Relaxed structures from a DFT study of Co(iPr-amd)2 adsorbed on Co/Si-terminated CoSi(100)

They can include metastable forms and reference structures, such as a clean host or a free molecule. Learned potentials proposed many of the starting structures, and made any amorphous part.

A slab (C16Co65H34N4Si64, net moment 1.3 μB), relaxed in rev-vdW-DF2 with the first 64 atoms held:
183
Lattice="12.4992 0 0 0 12.4992 0 0 0 27.5" pbc="T T F"
Co 0 2.219 6
Co 6.25 2.219 6
Co 3.125 5.344 6
Co 9.374 5.344 6
Co 0 8.469 6
Co 6.25 8.469 6
Co 3.125 11.594 6
Co 9.374 11.594 6
Si 0.983 0 6.055
Si 7.232 0 6.055
Si 4.107 3.125 6.055
Si 10.357 3.125 6.055
Si 0.983 6.25 6.055
Si 7.232 6.25 6.055
Si 4.107 9.374 6.055
Si 10.357 9.374 6.055
Si 4.687 0.58 6.874
Si 10.937 0.58 6.874
Co 2.468 1.562 6.929
Co 8.718 1.562 6.929
Si 1.562 3.704 6.874
Si 7.812 3.704 6.874
Co 5.593 4.687 6.929
Co 11.842 4.687 6.929
Si 4.687 6.829 6.874
Si 10.937 6.829 6.874
Co 2.468 7.812 6.929
Co 8.718 7.812 6.929
Si 1.562 9.954 6.874
Si 7.812 9.954 6.874
Co 5.593 10.937 6.929
Co 11.842 10.937 6.929
Co 4.687 2.468 8.21
Co 10.937 2.468 8.21
Co 1.562 5.593 8.21
Co 7.812 5.593 8.21
Co 4.687 8.718 8.21
Co 10.937 8.718 8.21
Co 1.562 11.842 8.21
Co 7.812 11.842 8.21
Si 0.58 1.562 8.264
Si 6.829 1.562 8.264
Si 3.704 4.687 8.264
Si 9.954 4.687 8.264
Si 0.58 7.812 8.264
Si 6.829 7.812 8.264
Si 3.704 10.937 8.264
Si 9.954 10.937 8.264
Co 5.344 0 9.138
Co 11.594 0 9.138
Si 3.125 0.983 9.084
Si 9.374 0.983 9.084
Co 2.219 3.125 9.138
Co 8.469 3.125 9.138
Si 0 4.107 9.084
Si 6.25 4.107 9.084
Co 5.344 6.25 9.138
Co 11.594 6.25 9.138
Si 3.125 7.232 9.084
Si 9.374 7.232 9.084
Co 2.219 9.374 9.138
Co 8.469 9.374 9.138
Si 0 10.357 9.084
Si 6.25 10.357 9.084
Co 0.019 2.218 10.424
Co 6.251 2.209 10.421
Co 3.135 5.332 10.428
Co 9.381 5.349 10.424
Co 0.018 8.485 10.435
Co 6.268 8.466 10.425
Co 3.143 11.592 10.434
Co 9.399 11.594 10.419
Si 4.099 3.11 10.506
Si 10.357 3.139 10.461
Si 0.986 6.246 10.483
Si 7.229 6.249 10.499
Si 4.111 9.368 10.492
Si 10.368 9.395 10.509
Si 0.993 12.484 10.509
Si 7.235 12.49 10.48
Si 4.694 0.561 11.305
Si 10.952 0.566 11.319
Co 2.475 1.543 11.343
Co 8.722 1.543 11.275
Si 1.586 3.689 11.335
Si 7.804 3.699 11.29
Co 5.596 4.64 11.319
Co 11.845 4.688 11.281
Si 4.703 6.799 11.297
Si 10.938 6.843 11.3
Co 2.491 7.776 11.305
Co 8.741 7.787 11.314
Si 7.843 9.937 11.293
Si 1.573 9.956 11.312
Co 5.622 10.901 11.315
Co 11.853 10.952 11.37
Co 4.696 2.439 12.633
Co 10.952 2.517 12.553
Co 1.592 5.601 12.604
Co 7.847 5.6 12.615
Co 4.753 8.716 12.601
Co 10.992 8.765 12.632
Co 7.894 11.852 12.587
Si 0.547 1.561 12.705
Co 1.621 11.838 12.656
Si 6.848 1.55 12.808
Si 9.979 4.69 12.849
Si 0.604 7.824 12.803
Si 3.744 10.916 12.838
Si 3.696 4.59 12.886
Si 6.875 7.77 12.87
Si 10.028 10.94 12.912
Si 9.442 0.957 13.38
Co 8.454 3.07 13.388
Si 0.018 4.115 13.419
Co 5.326 6.164 13.401
Co 11.578 6.235 13.41
Si 3.239 7.148 13.422
Co 2.269 9.289 13.376
Co 8.483 9.326 13.404
Si 6.384 10.274 13.429
Co 5.4 12.406 13.391
Si 6.328 4.038 13.476
Si 9.475 7.206 13.477
Si 3.24 0.864 13.617
Co 2.134 3.007 13.588
Si 0.105 10.33 13.611
Co 11.594 12.497 13.624
Co 1.101 0.991 14.799
H 5.914 0.337 15.135
H 0.301 8.219 15.26
H 9.803 2.306 15.531
H 2.396 5.407 15.532
H 2.53 9.209 15.511
N 0.035 10.222 15.492
N 3.283 0.822 15.594
H 11.524 2.645 15.649
N 11.886 12.485 15.587
N 1.978 2.67 15.675
H 3.781 11.354 15.715
H 9.087 12.414 15.781
H 0.423 3.974 15.928
C 3.092 2.057 16.131
C 0.451 8.928 16.093
C 5.596 12.388 16.117
C 10.683 2.187 16.182
C 12.349 11.334 16.198
H 6.074 11.404 16.223
C 4.077 12.265 16.266
H 4.604 3.498 16.378
C 1.946 8.885 16.405
C 10.964 0.733 16.536
C 1.352 3.755 16.481
C 2.096 5.088 16.54
H 2.263 7.859 16.638
C 9.657 12.454 16.724
H 6.055 0.566 16.856
H 1.402 5.843 16.939
H 10.974 8.587 16.918
C 4.117 2.721 16.999
H 9.826 11.415 17.047
H 10.492 2.755 17.107
H 2.983 5.076 17.187
C 12.023 8.405 17.196
H 2.252 9.538 17.236
H 4.894 2.028 17.321
H 12.155 7.314 17.269
H 9.03 0.457 17.478
H 11.472 0.765 17.51
C 0.107 11.337 17.689
C 3.686 12.068 17.732
H 0.46 2.278 17.809
H 2.599 11.989 17.838
H 3.693 3.213 17.881
C 0.944 3.262 17.873
H 0.829 10.568 17.967
H 0.51 12.307 18.005
H 4.141 11.138 18.108
H 12.208 8.827 18.192
H 0.226 3.968 18.318
H 11.685 11.151 18.263
H 4.035 0.39 18.375
H 1.797 3.182 18.563

A slab (C16Co65H34N4Si64, net moment 1.3 μB), relaxed in rev-vdW-DF2 with the first 64 atoms held:
183
Lattice="12.4992 0 0 0 12.4992 0 0 0 27.5" pbc="T T F"
Co 0 2.219 6
Co 6.25 2.219 6
Co 3.125 5.344 6
Co 9.374 5.344 6
Co 0 8.469 6
Co 6.25 8.469 6
Co 3.125 11.594 6
Co 9.374 11.594 6
Si 0.983 0 6.055
Si 7.232 0 6.055
Si 4.107 3.125 6.055
Si 10.357 3.125 6.055
Si 0.983 6.25 6.055
Si 7.232 6.25 6.055
Si 4.107 9.374 6.055
Si 10.357 9.374 6.055
Si 4.687 0.58 6.874
Si 10.937 0.58 6.874
Co 2.468 1.562 6.929
Co 8.718 1.562 6.929
Si 1.562 3.704 6.874
Si 7.812 3.704 6.874
Co 5.593 4.687 6.929
Co 11.842 4.687 6.929
Si 4.687 6.829 6.874
Si 10.937 6.829 6.874
Co 2.468 7.812 6.929
Co 8.718 7.812 6.929
Si 1.562 9.954 6.874
Si 7.812 9.954 6.874
Co 5.593 10.937 6.929
Co 11.842 10.937 6.929
Co 4.687 2.468 8.21
Co 10.937 2.468 8.21
Co 1.562 5.593 8.21
Co 7.812 5.593 8.21
Co 4.687 8.718 8.21
Co 10.937 8.718 8.21
Co 1.562 11.842 8.21
Co 7.812 11.842 8.21
Si 0.58 1.562 8.264
Si 6.829 1.562 8.264
Si 3.704 4.687 8.264
Si 9.954 4.687 8.264
Si 0.58 7.812 8.264
Si 6.829 7.812 8.264
Si 3.704 10.937 8.264
Si 9.954 10.937 8.264
Co 5.344 0 9.138
Co 11.594 0 9.138
Si 3.125 0.983 9.084
Si 9.374 0.983 9.084
Co 2.219 3.125 9.138
Co 8.469 3.125 9.138
Si 0 4.107 9.084
Si 6.25 4.107 9.084
Co 5.344 6.25 9.138
Co 11.594 6.25 9.138
Si 3.125 7.232 9.084
Si 9.374 7.232 9.084
Co 2.219 9.374 9.138
Co 8.469 9.374 9.138
Si 0 10.357 9.084
Si 6.25 10.357 9.084
Co 0.016 2.212 10.429
Co 6.255 2.21 10.421
Co 3.136 5.328 10.427
Co 9.384 5.347 10.423
Co 0.017 8.482 10.425
Co 6.267 8.467 10.425
Co 3.141 11.603 10.435
Co 9.396 11.598 10.424
Si 4.101 3.108 10.498
Si 10.359 3.133 10.465
Si 0.986 6.245 10.474
Si 7.232 6.249 10.495
Si 4.113 9.373 10.492
Si 10.365 9.398 10.497
Si 0.989 12.493 10.519
Si 7.235 12.495 10.488
Si 4.695 0.565 11.308
Si 10.957 0.563 11.336
Co 8.727 1.542 11.289
Si 1.575 3.688 11.335
Si 7.813 3.696 11.292
Co 5.606 4.643 11.307
Co 11.849 4.681 11.287
Si 4.703 6.808 11.292
Si 10.937 6.834 11.293
Co 2.495 7.775 11.29
Co 8.734 7.789 11.31
Si 1.572 9.947 11.299
Si 7.838 9.943 11.297
Co 5.624 10.906 11.313
Co 2.465 1.556 11.374
Co 11.854 10.945 11.372
Co 4.714 2.454 12.62
Co 10.953 2.522 12.564
Co 1.592 5.612 12.588
Co 7.854 5.604 12.61
Co 4.752 8.723 12.605
Co 10.979 8.749 12.598
Co 7.887 11.86 12.603
Co 1.633 11.809 12.652
Si 6.858 1.548 12.844
Si 0.542 1.595 12.775
Si 3.702 4.621 12.803
Si 0.604 7.83 12.772
Si 3.755 10.914 12.83
Si 9.985 4.694 12.86
Si 6.871 7.775 12.867
Si 10.015 10.936 12.895
Si 9.449 0.966 13.409
Co 8.461 3.079 13.394
Si 0.047 4.123 13.445
Co 5.323 6.169 13.392
Co 11.588 6.232 13.404
Si 3.228 7.167 13.425
Co 2.261 9.293 13.366
Co 8.478 9.325 13.406
Si 6.377 10.291 13.445
Co 5.378 12.424 13.401
Si 6.34 4.042 13.461
Si 9.473 7.203 13.469
Si 3.246 0.916 13.608
Co 2.176 3.028 13.618
Si 0.101 10.296 13.606
Co 11.583 12.478 13.618
Co 1.208 0.691 14.713
H 0.03 8.082 15.085
H 10.979 2.614 15.289
H 2.319 5.205 15.278
H 5.612 0.204 15.386
N 12.316 10.07 15.446
N 2.687 3.214 15.531
H 3.426 11.43 15.493
N 11.886 12.368 15.617
N 3.015 0.918 15.652
H 9.175 1.018 15.903
H 2.191 8.938 15.896
H 0.11 2.467 15.994
H 4.786 4.885 15.952
C 0.039 8.708 15.995
C 2.627 4.576 16.129
C 3.138 2.182 16.214
C 11.533 2.303 16.184
C 12.082 11.144 16.203
C 3.653 12.205 16.248
C 5.179 12.274 16.326
H 10.42 8.42 16.381
H 3.875 6.279 16.55
H 5.593 11.264 16.453
C 11.257 0.861 16.559
H 0.515 4.657 16.65
C 3.955 5.182 16.613
C 1.434 8.522 16.588
C 9.755 0.612 16.748
H 1.642 7.448 16.692
H 11.449 7.034 16.784
C 11.385 8.133 16.827
H 9.51 12.042 16.83
H 11.235 2.955 17.021
H 5.559 0.409 17.14
C 1.491 4.687 17.157
H 4.871 2.694 17.36
H 1.919 11.666 17.409
H 11.74 0.729 17.538
C 3.84 2.349 17.537
C 3.007 11.686 17.533
H 4.218 4.93 17.649
H 1.573 8.993 17.573
H 9.405 1.124 17.658
H 1.563 5.64 17.7
H 3.349 10.654 17.708
C 12.013 10.976 17.705
H 1.505 3.877 17.902
H 11.388 8.424 17.886
H 0 10.056 18.02
H 10.968 10.945 18.049
H 3.887 1.422 18.104
H 3.344 3.1 18.157
H 0.004 11.801 18.233
H 3.241 12.263 18.438

A slab (C16Co65H34N4Si64, net moment 1 μB), relaxed in rev-vdW-DF2 with the first 64 atoms held:
183
Lattice="12.4992 0 0 0 12.4992 0 0 0 27.5" pbc="T T F"
Co 0 2.219 6
Co 6.25 2.219 6
Co 3.125 5.344 6
Co 9.374 5.344 6
Co 0 8.469 6
Co 6.25 8.469 6
Co 3.125 11.594 6
Co 9.374 11.594 6
Si 0.983 0 6.055
Si 7.232 0 6.055
Si 4.107 3.125 6.055
Si 10.357 3.125 6.055
Si 0.983 6.25 6.055
Si 7.232 6.25 6.055
Si 4.107 9.374 6.055
Si 10.357 9.374 6.055
Si 4.687 0.58 6.874
Si 10.937 0.58 6.874
Co 2.468 1.562 6.929
Co 8.718 1.562 6.929
Si 1.562 3.704 6.874
Si 7.812 3.704 6.874
Co 5.593 4.687 6.929
Co 11.842 4.687 6.929
Si 4.687 6.829 6.874
Si 10.937 6.829 6.874
Co 2.468 7.812 6.929
Co 8.718 7.812 6.929
Si 1.562 9.954 6.874
Si 7.812 9.954 6.874
Co 5.593 10.937 6.929
Co 11.842 10.937 6.929
Co 4.687 2.468 8.21
Co 10.937 2.468 8.21
Co 1.562 5.593 8.21
Co 7.812 5.593 8.21
Co 4.687 8.718 8.21
Co 10.937 8.718 8.21
Co 1.562 11.842 8.21
Co 7.812 11.842 8.21
Si 0.58 1.562 8.264
Si 6.829 1.562 8.264
Si 3.704 4.687 8.264
Si 9.954 4.687 8.264
Si 0.58 7.812 8.264
Si 6.829 7.812 8.264
Si 3.704 10.937 8.264
Si 9.954 10.937 8.264
Co 5.344 0 9.138
Co 11.594 0 9.138
Si 3.125 0.983 9.084
Si 9.374 0.983 9.084
Co 2.219 3.125 9.138
Co 8.469 3.125 9.138
Si 0 4.107 9.084
Si 6.25 4.107 9.084
Co 5.344 6.25 9.138
Co 11.594 6.25 9.138
Si 3.125 7.232 9.084
Si 9.374 7.232 9.084
Co 2.219 9.374 9.138
Co 8.469 9.374 9.138
Si 0 10.357 9.084
Si 6.25 10.357 9.084
Co 6.272 2.217 10.429
Co 12.498 2.22 10.384
Co 3.132 5.34 10.422
Co 9.385 5.321 10.429
Co 0.019 8.482 10.427
Co 6.254 8.457 10.423
Co 3.122 11.587 10.436
Co 9.405 11.618 10.432
Si 0.978 0.04 10.535
Si 7.234 0.008 10.476
Si 4.11 3.126 10.487
Si 10.361 3.091 10.52
Si 0.982 6.243 10.49
Si 7.234 6.246 10.482
Si 4.1 9.369 10.495
Si 10.366 9.383 10.483
Si 4.703 0.571 11.286
Co 2.511 1.54 11.291
Si 1.548 3.656 11.295
Si 7.826 3.694 11.326
Co 11.848 4.636 11.306
Co 5.609 4.661 11.301
Si 4.684 6.815 11.303
Si 10.944 6.811 11.291
Co 2.476 7.782 11.315
Co 8.733 7.784 11.296
Si 7.808 9.927 11.283
Si 1.57 9.964 11.312
Co 5.596 10.908 11.307
Si 11.021 0.599 11.365
Co 8.725 1.579 11.357
Co 11.848 10.96 11.361
Co 4.748 2.49 12.606
Co 1.605 5.596 12.6
Co 7.844 5.605 12.597
Co 4.717 8.728 12.612
Co 10.98 8.717 12.593
Co 7.805 11.818 12.567
Co 10.986 2.424 12.737
Co 1.594 11.904 12.662
Si 9.963 4.647 12.774
Si 6.853 7.788 12.838
Si 3.719 10.918 12.843
Si 9.963 10.872 12.757
Si 6.85 1.558 12.858
Si 3.737 4.684 12.853
Si 0.606 7.772 12.855
Si 9.331 0.773 13.376
Si 3.217 0.932 13.406
Co 2.235 3.06 13.356
Si 0.095 4.034 13.41
Si 6.323 4.087 13.447
Co 5.337 6.201 13.416
Co 11.568 6.17 13.4
Si 9.463 7.185 13.446
Co 2.203 9.322 13.41
Co 8.446 9.304 13.399
Co 5.332 12.445 13.402
Si 3.214 7.187 13.486
Si 0.096 10.299 13.462
Si 6.318 10.292 13.464
Co 8.505 3.041 13.638
Si 0.565 1.529 13.739
Co 11.509 12.376 13.702
Co 10.076 1.603 15.204
H 2.321 2.806 15.272
H 10.187 9.91 15.292
H 10.231 4.814 15.395
N 8.941 3.204 15.532
N 0.653 1.672 15.617
H 7.836 5.734 15.605
H 9.043 11.242 15.604
N 11.434 0.09 15.706
H 6.521 12.256 15.903
H 12.425 9.92 16.038
C 9.837 10.627 16.049
H 5.921 2.386 16.087
C 1.738 2.509 16.19
H 0.607 4.37 16.196
C 9.517 4.436 16.152
C 12.269 0.973 16.349
C 8.039 2.476 16.347
H 6.54 4.023 16.33
C 8.519 5.557 16.449
H 3.05 0.799 16.479
C 6.657 2.984 16.649
H 9.083 6.489 16.618
C 10.988 11.46 16.596
N 8.56 1.334 16.672
C 1.337 3.841 16.826
H 2.234 4.476 16.892
H 9.403 10.036 16.874
C 12.163 10.527 16.92
C 2.739 1.705 17.023
C 6.512 12.367 17
H 3.633 2.323 17.199
H 11.07 3.332 17.187
H 0.573 11.06 17.228
H 5.699 0.554 17.274
C 10.31 4.09 17.41
H 7.931 5.358 17.358
H 6.276 11.381 17.43
C 7.882 0.331 17.514
H 10.632 11.913 17.535
H 8.535 11.953 17.482
H 6.414 2.904 17.719
H 11.875 9.834 17.726
H 0.923 3.746 17.84
H 10.819 4.991 17.788
C 12.229 1.105 17.855
H 2.34 1.407 18.003
H 11.188 1.15 18.204
H 0.229 2.018 18.181
H 9.655 3.703 18.208
H 0.216 0.256 18.358
C 7.848 0.776 18.982
H 7.178 1.632 19.147
H 8.854 1.06 19.327
H 7.491 12.446 19.61

A slab (C16Co65H34N4Si64, net moment 1.4 μB), relaxed in rev-vdW-DF2 with the first 64 atoms held:
183
Lattice="12.4992 0 0 0 12.4992 0 0 0 27.5" pbc="T T F"
Co 0 2.219 6
Co 6.25 2.219 6
Co 3.125 5.344 6
Co 9.374 5.344 6
Co 0 8.469 6
Co 6.25 8.469 6
Co 3.125 11.594 6
Co 9.374 11.594 6
Si 0.983 0 6.055
Si 7.232 0 6.055
Si 4.107 3.125 6.055
Si 10.357 3.125 6.055
Si 0.983 6.25 6.055
Si 7.232 6.25 6.055
Si 4.107 9.374 6.055
Si 10.357 9.374 6.055
Si 4.687 0.58 6.874
Si 10.937 0.58 6.874
Co 2.468 1.562 6.929
Co 8.718 1.562 6.929
Si 1.562 3.704 6.874
Si 7.812 3.704 6.874
Co 5.593 4.687 6.929
Co 11.842 4.687 6.929
Si 4.687 6.829 6.874
Si 10.937 6.829 6.874
Co 2.468 7.812 6.929
Co 8.718 7.812 6.929
Si 1.562 9.954 6.874
Si 7.812 9.954 6.874
Co 5.593 10.937 6.929
Co 11.842 10.937 6.929
Co 4.687 2.468 8.21
Co 10.937 2.468 8.21
Co 1.562 5.593 8.21
Co 7.812 5.593 8.21
Co 4.687 8.718 8.21
Co 10.937 8.718 8.21
Co 1.562 11.842 8.21
Co 7.812 11.842 8.21
Si 0.58 1.562 8.264
Si 6.829 1.562 8.264
Si 3.704 4.687 8.264
Si 9.954 4.687 8.264
Si 0.58 7.812 8.264
Si 6.829 7.812 8.264
Si 3.704 10.937 8.264
Si 9.954 10.937 8.264
Co 5.344 0 9.138
Co 11.594 0 9.138
Si 3.125 0.983 9.084
Si 9.374 0.983 9.084
Co 2.219 3.125 9.138
Co 8.469 3.125 9.138
Si 0 4.107 9.084
Si 6.25 4.107 9.084
Co 5.344 6.25 9.138
Co 11.594 6.25 9.138
Si 3.125 7.232 9.084
Si 9.374 7.232 9.084
Co 2.219 9.374 9.138
Co 8.469 9.374 9.138
Si 0 10.357 9.084
Si 6.25 10.357 9.084
Co 0.029 2.226 10.419
Co 6.27 2.226 10.428
Co 3.137 5.339 10.423
Co 9.385 5.339 10.441
Co 0.006 8.457 10.421
Co 6.257 8.466 10.428
Co 3.135 11.592 10.423
Co 9.387 11.602 10.428
Si 7.234 0.015 10.496
Si 4.122 3.123 10.498
Si 10.369 3.115 10.467
Si 7.23 6.246 10.511
Si 0.981 6.258 10.488
Si 4.102 9.376 10.493
Si 10.351 9.364 10.494
Si 0.987 12.494 10.491
Si 4.699 0.579 11.3
Si 10.962 0.562 11.29
Co 2.499 1.529 11.304
Co 8.723 1.58 11.342
Si 1.595 3.699 11.274
Si 7.819 3.695 11.334
Co 5.622 4.655 11.332
Co 11.844 4.701 11.328
Si 4.687 6.832 11.288
Si 10.938 6.812 11.327
Co 2.468 7.787 11.306
Co 8.716 7.788 11.332
Si 1.558 9.937 11.297
Si 7.813 9.958 11.294
Co 5.598 10.922 11.298
Co 11.853 10.899 11.3
Co 4.765 2.498 12.625
Co 11.001 2.465 12.582
Co 1.598 5.609 12.607
Co 7.84 5.591 12.641
Co 10.942 8.666 12.599
Co 4.717 8.758 12.616
Co 1.608 11.853 12.609
Co 7.852 11.883 12.607
Si 9.972 4.605 12.703
Si 0.631 1.523 12.848
Si 3.734 4.689 12.805
Si 6.882 1.573 12.893
Si 0.567 7.747 12.884
Si 6.847 7.808 12.86
Si 3.726 10.924 12.86
Si 9.993 10.901 12.853
Si 9.488 0.903 13.419
Co 2.24 3.072 13.369
Si 0.125 4 13.364
Co 5.32 6.237 13.367
Si 3.198 7.202 13.444
Co 2.183 9.316 13.403
Co 8.433 9.362 13.397
Si 0.076 10.298 13.441
Si 6.318 10.346 13.434
Co 11.597 12.435 13.398
Co 5.338 12.464 13.404
Si 3.235 0.947 13.462
Co 8.514 3.035 13.601
Si 6.357 4.073 13.605
Si 9.369 7.227 13.591
Co 11.58 6.138 13.712
Co 9.546 4.975 14.849
H 4.21 4.176 15.213
N 9.554 7.006 15.393
H 8.254 9.465 15.375
N 6.216 3.981 15.471
C 11.009 6.951 15.54
H 11.443 9.037 15.514
H 10.114 2.088 15.649
N 8.476 3.323 15.568
H 8.004 0.683 15.708
N 11.403 5.635 15.657
H 1.357 3.566 15.825
H 5.099 6.42 15.802
H 12.119 3.232 15.861
H 0.981 5.84 16.004
H 0.327 8.036 15.993
C 4.888 4.272 16.08
C 11.736 8.146 16.087
C 7.318 3.749 16.186
H 7.665 7.181 16.155
C 9.307 2.319 16.36
C 0.425 3.778 16.373
C 0.129 5.287 16.445
C 8.661 7.579 16.429
C 8.567 9.105 16.387
C 8.517 1.034 16.616
H 4.594 2.198 16.644
C 4.72 5.714 16.565
H 9.514 9.6 16.644
H 3.647 5.93 16.695
H 9.207 0.238 16.941
C 4.402 3.199 17.059
H 11.489 8.334 17.144
H 7.784 9.46 17.078
H 3.313 3.306 17.175
H 7.763 1.163 17.407
H 0.522 3.347 17.382
H 10.361 3.82 17.546
H 5.225 5.937 17.518
C 10.01 2.785 17.643
C 7.291 3.947 17.68
H 10.893 2.147 17.791
H 9.31 6.034 17.818
C 9.014 7.091 17.836
C 0 5.702 17.919
H 8.239 4.359 18.024
H 6.5 4.638 17.972
H 4.846 3.263 18.061
H 12.379 6.78 18.059
H 7.122 2.997 18.209
H 9.843 7.666 18.271
H 11.656 5.19 18.405
H 0.919 5.399 18.445
H 9.39 2.691 18.544
H 8.147 7.202 18.505
